Relaxed structures: amorphous B46H27N27 at 2.363 g/cm³

A learned potential made each cell by melting and quenching, and DFT then relaxed it at 0 K.

A cell of the glass, at a fixed density (B56H33N33), relaxed in r2SCAN+rVV10:
122
Lattice="9.1799 0 0 0 9.1799 0 0 0 9.1799" pbc="T T T"
N 0.754 5.674 0.091
H 6.669 7.892 0.179
B 5.671 2.894 0.316
H 0.769 6.649 0.319
N 9.108 8.482 0.267
B 8.097 0.573 0.516
H 2.961 1.421 0.505
H 8.463 7.705 0.471
N 5.483 1.457 0.582
B 6.687 5.103 0.624
N 6.846 3.67 0.725
H 2.893 9.143 0.923
N 8.661 1.84 0.996
H 0.656 8.552 0.992
H 1.726 1.674 1.153
B 8.093 3.09 1.177
B 4.642 8.029 1.161
B 6.588 7.942 1.363
H 0.085 4.795 1.607
B 0.729 1.54 1.75
N 3.493 8.933 1.722
N 7.266 0.076 1.794
B 5.974 0.792 1.764
B 7.021 6.271 1.774
B 5.375 6.924 2.048
H 3.459 2.078 2.129
N 8.938 3.971 2.14
H 3.002 5.04 2.097
H 2.017 3.458 2.236
B 3.882 1.044 2.514
H 8.975 7.609 2.53
H 5.281 3.078 2.586
B 0.976 3.176 2.679
B 2.494 8.439 2.673
B 1.03 0.163 2.76
H 6.953 3.7 2.878
N 5.233 0.839 3.008
B 5.961 5.734 3.06
B 3.085 5.337 3.234
N 7.457 5.793 3.22
N 9.097 8.38 3.182
B 7.805 0.019 3.259
B 8.005 4.366 3.28
B 0.608 1.703 3.471
B 5.828 3.619 3.475
H 0.589 6.188 3.471
B 4.532 6.605 3.489
B 2.872 7.12 3.511
H 3.071 1.18 3.789
B 4.767 4.986 3.944
H 7.838 6.467 3.872
B 1.995 0.59 4.022
N 8.348 1.323 4.002
B 1.617 6.124 4.04
H 0.124 7.935 4.08
B 5.56 9.157 4.097
H 3.636 2.827 4.232
N 6.824 8.565 4.19
B 3.514 3.985 4.433
B 0.789 3.258 4.492
B 1.923 4.532 4.511
N 8.474 3.722 4.563
H 5.552 2.044 4.713
H 8.613 0.78 4.826
N 6.159 2.858 4.758
B 3.989 7.574 4.819
B 7.636 2.434 4.929
N 4.581 8.887 5.093
B 5.103 6.281 5.203
B 2.314 7.324 5.166
H 8.337 4.377 5.335
B 7.143 7.755 5.342
H 1.092 2.68 5.495
B 1.985 8.996 5.523
H 0.885 0.391 5.607
B 4.52 4.77 5.621
B 1.815 5.798 5.766
N 6.373 6.655 5.856
N 8.459 7.869 5.878
B 2.9 4.493 5.96
H 2.844 1.625 6.112
B 5.673 3.693 6.097
B 3.533 6.277 6.106
B 4.384 0.398 6.302
N 7.849 2.016 6.438
B 0.25 8.783 6.445
N 2.873 0.662 6.488
H 0.922 5.857 6.546
H 2.701 3.63 6.727
N 6.891 4.304 6.69
H 5.15 2.91 6.803
B 7.018 5.7 6.788
B 8.863 7.195 7.05
B 7.856 3.371 7.145
H 3.84 6.831 7.102
N 5.31 0.849 7.259
B 8.881 1.035 7.305
B 6.659 1.508 7.442
N 8.123 6.157 7.633
B 2.246 0.798 7.879
N 0.953 1.626 7.854
N 8.957 3.822 7.948
H 7.352 8.852 7.966
H 6.513 2.541 8.08
B 0.682 8.253 8.13
N 7.619 0.617 8.247
B 0.923 2.991 8.266
B 8.946 5.202 8.339
H 5.196 7.973 8.254
N 2.095 8.4 8.349
B 4.681 0.797 8.646
B 3.165 7.474 8.577
N 3.298 1.506 8.716
B 3.297 3.006 8.832
N 5.755 5.662 8.833
H 5.85 6.657 8.849
N 2.058 3.679 8.852
B 4.447 5.146 8.941
N 3.211 5.97 8.949
N 4.45 8.301 8.857
N 4.481 3.689 9.114
B 2.058 5.116 9.058

A cell of the glass, at a fixed density (B56H33N33), relaxed in r2SCAN+rVV10:
122
Lattice="9.1799 0 0 0 9.1799 0 0 0 9.1799" pbc="T T T"
B 8.973 8.694 0.096
N 0.04 4.982 0.197
H 9.179 5.981 0.416
N 4.182 1.392 0.461
B 1.446 4.511 0.552
B 7.109 0.948 0.674
B 5.09 2.594 0.72
H 0.971 8.691 0.654
B 0.553 2.204 0.93
N 1.708 3.134 0.87
H 6.537 6.364 1.048
B 3.824 5.233 1.145
N 7.939 9.055 1.095
B 8.33 4.301 1.158
N 2.356 5.427 1.172
N 8.489 2.96 1.536
B 3.779 7.713 1.524
N 6.246 1.76 1.553
N 4.225 3.657 1.629
H 7.431 4.903 1.576
B 3.73 0.898 1.748
H 0.791 1.209 1.735
B 2.824 3.009 1.761
B 5.895 6.731 1.946
H 2.54 7.498 1.86
N 4.482 6.375 2.064
B 7.727 8.095 2.072
H 5.815 1.17 2.294
B 7.223 2.602 2.356
N 8.488 6.969 2.489
N 4.073 8.857 2.514
N 2.825 1.771 2.594
B 1.748 5.277 2.593
N 6.396 7.89 2.739
H 0.648 4.695 2.755
B 1.459 1.155 2.917
B 4.943 3.754 2.971
B 0.515 6.423 3.035
B 2.792 8.186 3.03
H 6.727 5.669 3.108
H 7.644 1.559 3.164
H 0.311 2.855 3.157
N 6.4 3.518 3.211
N 1.523 8.925 3.281
B 7.255 6.729 3.408
B 5.364 8.74 3.509
H 4.575 2.45 3.616
B 4.303 6.212 3.634
N 0.569 2.071 3.789
B 2.648 4.552 3.92
N 4.227 4.72 3.928
B 3.474 2.017 4.04
N 3.139 7.169 4.084
B 0.502 8.378 4.117
B 2 6.156 4.209
B 8.357 1.514 4.251
H 5.283 6.595 4.367
N 0.633 6.84 4.496
N 8.519 9.163 4.497
N 2.652 3.146 4.683
B 6.642 3.491 4.667
H 8.572 4.988 4.772
B 1.299 2.721 4.909
N 7.382 6.909 4.948
H 5.238 2.969 5.083
B 5.093 8.94 5.121
N 7.688 2.531 5.178
B 3.734 0.813 5.273
B 4.781 4.138 5.311
B 8.68 6.072 5.268
B 7.627 8.357 5.266
B 3.424 8.101 5.356
N 6.157 4.759 5.547
B 6.074 6.277 5.516
H 1.32 0.85 5.678
B 2.314 0.317 6.037
B 3.352 3.598 6.029
H 3.013 5.872 6.04
N 0.737 3.167 6.098
B 8.507 3.051 6.261
H 2.51 4.526 6.355
B 5.033 1.023 6.511
H 6.474 4.513 6.487
B 5.039 7.239 6.524
H 0.872 7.8 6.479
H 5.708 1.987 6.571
B 3.308 6.84 6.604
N 7.351 8.785 6.648
B 2.011 8.012 6.661
B 5.82 8.76 6.699
H 7.649 0.572 6.762
H 0.746 5.481 6.822
N 8.974 5.857 6.835
B 3.392 1.239 7.011
B 1.811 3.585 7.026
N 3.039 2.695 7.23
H 0.208 1.423 7.337
H 9.147 6.761 7.282
N 7.913 3.592 7.44
H 7.813 8.263 7.395
H 1.607 4.321 7.936
B 8.159 4.968 7.857
B 2.43 9.148 7.985
H 3.53 2.97 8.078
B 4.155 6.729 8.087
B 2.526 7.31 8.077
B 7.023 2.792 8.24
B 5.224 8.081 8.181
H 3.768 4.736 8.331
N 6.866 5.553 8.255
H 6.724 6.553 8.275
B 4.148 0.499 8.433
B 8.896 1.185 8.396
N 7.476 1.486 8.601
B 5.757 4.769 8.649
H 1.687 6.679 8.596
N 5.846 3.357 8.838
N 4.387 5.379 8.828
H 8.858 7.61 8.767
B 1.093 0.501 8.906
H 6.19 8.037 8.88
B 3.72 8.094 9.034

A cell of the glass, at a fixed density (B56H33N33), relaxed in r2SCAN+rVV10:
122
Lattice="9.1799 0 0 0 9.1799 0 0 0 9.1799" pbc="T T T"
B 5.577 0.169 0.102
B 1.879 4.726 0.051
B 8.572 0.901 0.317
N 6.422 8.19 0.277
B 1.143 8.397 0.382
B 0.426 2.231 0.477
N 4.473 3.809 0.549
N 6.351 5.654 0.47
H 3.787 0.867 0.624
H 7.524 1.257 0.725
B 3.596 7.91 0.744
B 2.976 3.645 0.848
B 5.8 7.015 0.817
N 8.954 8.674 0.841
N 4.424 0.161 0.989
B 0.499 5.078 1.081
B 2.021 2.107 1.18
H 2.436 1.038 1.261
N 2.187 8.026 1.298
B 8.841 3.511 1.352
N 4.484 6.857 1.376
B 7.329 5.111 1.459
N 7.409 3.671 1.709
B 2.106 4.847 1.766
B 8.572 6.204 1.801
B 4.879 3.534 1.915
B 8.403 7.884 1.914
B 6.737 2.478 2.108
B 0.682 2.416 2.227
H 7.43 1.511 2.335
N 5.383 2.209 2.3
H 2.585 5.795 2.255
B 4.737 0.784 2.397
B 2.253 3.233 2.498
B 0.772 4.12 2.494
B 4.292 6.035 2.57
B 2.063 8.219 2.686
H 3.647 0.902 2.846
N 4.923 4.697 2.8
H 0.059 6.454 2.887
H 1.276 9.164 2.853
H 6.312 6.881 2.955
N 7.81 8.542 3.023
B 7.941 0.773 3.426
N 0.123 1.527 3.384
H 7.027 4.915 3.362
N 5.405 8.918 3.502
H 0.375 4.409 3.601
B 6.574 7.868 3.568
H 4.563 8.391 3.734
B 8.98 5.597 3.752
B 2.929 2.612 3.905
N 3.775 6.585 3.85
B 2.594 7.423 4.045
B 1.209 0.695 4.056
H 9.127 2.27 4.136
B 4.751 4.362 4.186
N 7.602 5.159 4.156
H 9.012 8.377 4.42
N 2.395 1.397 4.519
B 5.76 0.66 4.618
N 7.122 1.028 4.601
N 4.008 3.248 4.614
B 1.068 6.03 4.821
H 6.765 3.304 4.891
H 1.895 5.163 4.914
N 0.623 8.761 4.959
B 7.715 3.998 5.091
B 4.384 6.354 5.077
B 3.38 0.602 5.239
H 0.698 3.729 5.224
N 6.733 7.312 5.152
H 7.335 1.755 5.255
N 8.97 3.288 5.325
N 5.269 5.228 5.272
B 6.706 5.782 5.268
N 4.727 1.164 5.446
B 1.528 7.557 5.392
H 7.657 7.627 5.449
B 4.719 2.567 5.657
H 0.24 0.08 5.756
B 3.071 8.265 5.842
N 4.291 7.322 6.139
H 3.364 4.615 6.361
B 5.855 7.793 6.352
B 8.808 2.43 6.457
H 1.87 3.513 6.497
N 7.373 4.917 6.456
B 0.658 6.44 6.511
H 5.944 8.932 6.583
H 2.975 1.97 6.75
B 4.508 4.657 6.704
B 8.663 5.389 6.705
H 8.911 7.201 6.75
N 0.688 1.595 6.877
N 5.222 3.298 6.874
N 7.532 2.421 7.06
B 1.836 2.486 7.083
B 6.706 3.659 7.244
H 6.271 7.175 7.286
H 1.37 6.334 7.451
B 4.243 6.851 7.575
B 2.565 8.419 7.55
B 0.344 0.495 7.711
B 7.092 1.298 7.777
N 4.683 5.543 7.87
N 8.095 0.241 8.005
B 3.161 1.976 8.011
B 4.792 2.329 8.036
H 8.941 4.254 7.975
N 1.324 8.742 8.195
H 2.982 0.862 8.302
N 5.787 1.292 8.394
H 6.711 3.913 8.41
N 3.562 7.787 8.387
H 2.363 5.486 8.488
H 8.162 7.099 8.46
H 6.939 5.836 8.822
B 1.875 2.968 8.851
B 7.811 8.17 8.87
B 0.378 3.892 8.966
B 5.054 4.98 9.112
